Relaxed crystal structures

Ni2HfAl (Fm-3m), relaxed in PBEsol:
{"group": "Fm-3m", "cell": {"a": 6.023}, "sites": [["Ni", "8c", 0.25, 0.25, 0.25], ["Hf", "4a", 0, 0, 0], ["Al", "4b", 0.5, 0.5, 0.5]]}

Lu3Ni8Al (P63/mmc), relaxed in r2SCAN:
{"group": "P6_3/mmc", "cell": {"a": 4.952, "c": 15.711}, "sites": [["Lu", "2c", "1/3", "2/3", 0.25], ["Lu", "4f", "1/3", "2/3", 0.0413], ["Ni", "2a", 0, 0, 0], ["Ni", "2b", 0, 0, 0.25], ["Ni", "12k", 0.1656, 0.3312, 0.6258], ["Al", "2d", "1/3", "2/3", 0.75]]}

ThNi2Al3 (P6/mmm), relaxed in r2SCAN:
{"group": "P6/mmm", "cell": {"a": 5.294, "c": 4.048}, "sites": [["Th", "1a", 0, 0, 0], ["Ni", "2c", "1/3", "2/3", 0], ["Al", "3g", 0.5, 0, 0.5]]}

Lu2Ni2Al (Immm), relaxed in r2SCAN:
{"group": "Immm", "cell": {"a": 4.108, "b": 5.274, "c": 8.068}, "sites": [["Lu", "4i", 0, 0, 0.2978], ["Ni", "4g", 0, 0.2673, 0], ["Al", "2b", 0, 0.5, 0.5]]}

Lu2Ni2Al (Immm), relaxed in LDA:
{"group": "Immm", "cell": {"a": 4.032, "b": 5.171, "c": 7.909}, "sites": [["Lu", "4i", 0, 0, 0.2977], ["Ni", "4g", 0, 0.2676, 0], ["Al", "2b", 0, 0.5, 0.5]]}
